Relaxed structures: Fm-3m Al(110) on C2/m Sc2Si2O7(110)

7 cells of Al(110) on 3 of Sc2Si2O7(110), with [1-11] along [1-12]; the film is strained by −0.1% and −4.8% in the plane and +2.4% along its normal. The learned potential PET-MAD placed the film on the substrate, for up to three pairs of terminations. DFT then relaxed up to 6 Å on each side of the interface, with the rest of the substrate held and the rest of the film rigid, and the same atoms of each slab alone.

The interface (Al63O84Sc24Si24), relaxed in r2SCAN+rVV10:
195
Lattice="3.9645 5.3045 0 -10.0785 5.3045 0 0 0 46.08" pbc="T T F"
O -0.397 2.594 6.641
O -5.794 7.899 6.641
O -1.113 7.899 6.641
O -7.452 5.593 6.877
O -2.771 5.593 6.877
O 1.91 5.593 6.877
Sc -3.654 3.838 7.313
Sc 1.027 3.838 7.313
Sc -4.371 9.142 7.313
Si -1.297 1.568 7.523
Si -6.694 6.873 7.523
Si -2.013 6.873 7.523
O -2.403 2.558 8.29
O -7.801 7.863 8.29
O -3.12 7.863 8.29
O -0.331 1.012 8.724
O -5.728 6.317 8.724
O -1.047 6.317 8.724
O -4.294 4.141 9.177
O 0.387 4.141 9.177
O -5.011 9.445 9.177
Si -9.865 5.325 9.868
Si -5.184 5.325 9.868
Si -0.503 5.325 9.868
Sc -2.885 2.886 10.308
Sc 1.796 2.887 10.308
Sc -3.602 8.191 10.308
O -6.446 4.656 10.65
O -1.765 4.656 10.65
O 2.916 4.656 10.65
O -8.947 6.282 10.819
O -4.266 6.282 10.819
O 0.415 6.282 10.819
O -1.488 2.13 11.8
O -4.021 3.803 11.801
O 0.66 3.803 11.801
O -6.885 7.435 11.8
O -2.204 7.435 11.8
O -4.738 9.108 11.801
Sc -7.547 5.504 12.231
Sc -2.866 5.504 12.231
Sc 1.815 5.504 12.231
Si -5.24 3.158 12.665
Si -0.559 3.158 12.665
Si -5.956 8.462 12.665
O -6.169 4.277 13.405
O -1.488 4.277 13.405
O 3.193 4.277 13.405
O 0.191 2.305 13.805
O -5.207 7.609 13.805
O -0.526 7.609 13.805
O -8.209 5.636 14.205
O -3.528 5.636 14.205
O 1.153 5.636 14.205
Si 0.941 1.452 14.946
Si -4.457 6.756 14.946
Si 0.224 6.756 14.946
Sc -6.831 4.41 15.379
Sc -2.15 4.41 15.379
Sc 2.531 4.41 15.379
O -0.278 0.806 15.81
O -2.812 2.479 15.811
O -5.675 6.11 15.81
O -0.994 6.11 15.81
O -8.209 7.783 15.811
O -3.528 7.783 15.811
O -5.452 3.63 16.888
O -0.771 3.63 16.888
O -7.986 5.303 16.889
O -3.305 5.303 16.889
O 1.376 5.303 16.889
O -6.169 8.935 16.888
Sc -1.433 1.7 17.319
Sc -6.831 7.004 17.319
Sc -2.15 7.004 17.319
Si -4.523 4.657 17.752
Si 0.158 4.657 17.752
Si -5.24 9.962 17.752
O -0.055 0.473 18.493
O -5.452 5.777 18.493
O -0.771 5.777 18.493
O -3.774 3.804 18.893
O 0.907 3.804 18.893
O -4.49 9.109 18.893
O -2.095 1.832 19.293
O -7.493 7.136 19.293
O -2.812 7.136 19.293
Si -3.024 2.951 20.034
Si 1.657 2.951 20.034
Si -3.74 8.256 20.034
Sc -0.717 0.605 20.467
Sc -6.114 5.91 20.467
Sc -1.433 5.91 20.467
O -4.237 2.317 20.902
O 0.461 2.286 20.894
O -6.757 3.972 20.891
O -2.083 3.971 20.894
O 2.576 3.957 20.918
O -4.97 7.615 20.896
O -9.432 5.116 21.868
O -0.066 5.185 21.852
O -1.82 1.503 21.987
O -4.705 5.132 22.001
O -2.562 6.798 22.015
O -7.226 6.717 22.094
Sc -0.652 3.221 22.338
Sc -5.359 3.2 22.427
Sc -6.116 8.516 22.432
Si 0.867 6.17 22.769
Si -8.484 6.011 22.854
Si -3.809 6.188 22.865
O -4.741 7.339 23.539
O 0.702 1.832 23.629
O 0.06 7.329 23.572
O 1.497 5.065 23.762
O -7.979 4.855 23.879
O -3.115 5.39 24.1
O -1.19 3.514 24.262
O -5.884 3.358 24.439
O -6.799 8.744 24.516
Si -2.049 4.649 25.04
Si -6.993 4.378 25.093
Si 2.176 4.495 25.095
Sc -0.018 2.151 25.506
Sc -5.521 7.453 25.482
Sc -4.472 2.374 25.625
O -6.237 5.66 25.654
O -1.038 5.678 25.807
O 2.81 5.751 25.923
O 1.005 3.864 26.026
O -2.942 3.784 26.093
O -3.983 8.78 26.077
Al -0.02 4.902 27.427
Al 2.639 5.803 27.842
Al -2.756 4.167 27.914
Al -3.875 8.309 27.888
Al -8.847 6.591 28.06
Al -5.302 3.528 28.208
Al -6.394 7.462 28.237
Al -3.337 1.814 29.07
Al -0.794 2.849 29.128
Al -4.465 5.856 29.279
Al -1.933 6.441 29.258
Al 1.741 3.692 29.4
Al -7.067 5.097 29.491
Al -5.713 9.71 29.469
Al -2.631 4.219 30.808
Al -0.105 5.089 30.849
Al 2.462 5.944 30.839
Al -3.796 8.056 30.848
Al -5.179 3.481 30.9
Al -8.999 6.681 30.886
Al -6.387 7.388 30.951
Al -0.776 2.82 32.348
Al 1.794 3.599 32.326
Al -7.08 5.075 32.321
Al -4.513 5.815 32.303
Al -1.949 6.568 32.325
Al -5.697 9.651 32.329
Al -3.348 2.036 32.352
Al -5.216 3.565 33.839
Al -2.643 4.323 33.839
Al -0.071 5.081 33.839
Al 2.502 5.839 33.839
Al -8.969 6.596 33.839
Al -6.396 7.354 33.839
Al -3.824 8.112 33.839
Al -3.34 2.049 35.302
Al -0.767 2.807 35.302
Al 1.806 3.565 35.302
Al -7.093 5.08 35.302
Al -4.52 5.838 35.302
Al -1.948 6.596 35.302
Al -5.701 9.627 35.302
Al -5.217 3.566 36.705
Al -2.644 4.324 36.705
Al -0.072 5.081 36.705
Al 2.501 5.839 36.705
Al -8.97 6.597 36.705
Al -6.397 7.355 36.705
Al -3.825 8.113 36.705
Al -3.343 2.048 38.182
Al -0.771 2.806 38.182
Al 1.802 3.564 38.182
Al -7.096 5.079 38.182
Al -4.524 5.837 38.182
Al -1.951 6.595 38.182
Al -5.704 9.626 38.182
Al -5.22 3.565 39.561
Al -2.648 4.322 39.561
Al -0.075 5.08 39.561
Al 2.497 5.838 39.561
Al -8.973 6.596 39.561
Al -6.401 7.353 39.561
Al -3.828 8.111 39.561

The strained slab of Fm-3m Al(110) alone (Al63), relaxed in r2SCAN+rVV10:
63
Lattice="3.9645 5.3045 0 -10.0785 5.3045 0 0 0 25.6" pbc="T T F"
Al -5.213 3.578 6.986
Al -2.641 4.336 6.986
Al -0.068 5.094 6.986
Al 2.504 5.852 6.986
Al -8.966 6.609 6.986
Al -6.394 7.367 6.986
Al -3.821 8.125 6.986
Al -3.337 2.063 8.354
Al -0.764 2.821 8.354
Al 1.808 3.578 8.354
Al -7.09 5.094 8.354
Al -4.517 5.852 8.354
Al -1.945 6.609 8.354
Al -5.698 9.64 8.354
Al -5.213 3.578 9.848
Al -2.64 4.336 9.848
Al -0.068 5.094 9.848
Al 2.505 5.852 9.848
Al -8.966 6.61 9.848
Al -6.393 7.367 9.848
Al -3.821 8.125 9.848
Al -3.336 2.063 11.295
Al -0.764 2.821 11.295
Al 1.809 3.578 11.295
Al -7.089 5.094 11.295
Al -4.517 5.852 11.295
Al -1.944 6.61 11.295
Al -5.697 9.641 11.295
Al -5.212 3.579 12.797
Al -2.64 4.336 12.797
Al -0.067 5.094 12.797
Al 2.505 5.852 12.797
Al -8.966 6.61 12.797
Al -6.393 7.367 12.797
Al -3.821 8.125 12.797
Al -3.336 2.062 14.26
Al -0.764 2.82 14.26
Al 1.809 3.578 14.26
Al -7.089 5.093 14.26
Al -4.517 5.851 14.26
Al -1.944 6.609 14.26
Al -5.697 9.64 14.26
Al -5.213 3.579 15.663
Al -2.641 4.337 15.663
Al -0.068 5.095 15.663
Al 2.504 5.852 15.663
Al -8.966 6.61 15.663
Al -6.394 7.368 15.663
Al -3.821 8.126 15.663
Al -3.34 2.061 17.14
Al -0.767 2.819 17.14
Al 1.805 3.577 17.14
Al -7.093 5.093 17.14
Al -4.52 5.85 17.14
Al -1.948 6.608 17.14
Al -5.701 9.639 17.14
Al -5.217 3.578 18.518
Al -2.644 4.336 18.518
Al -0.072 5.093 18.518
Al 2.501 5.851 18.518
Al -8.97 6.609 18.518
Al -6.397 7.367 18.518
Al -3.825 8.125 18.518
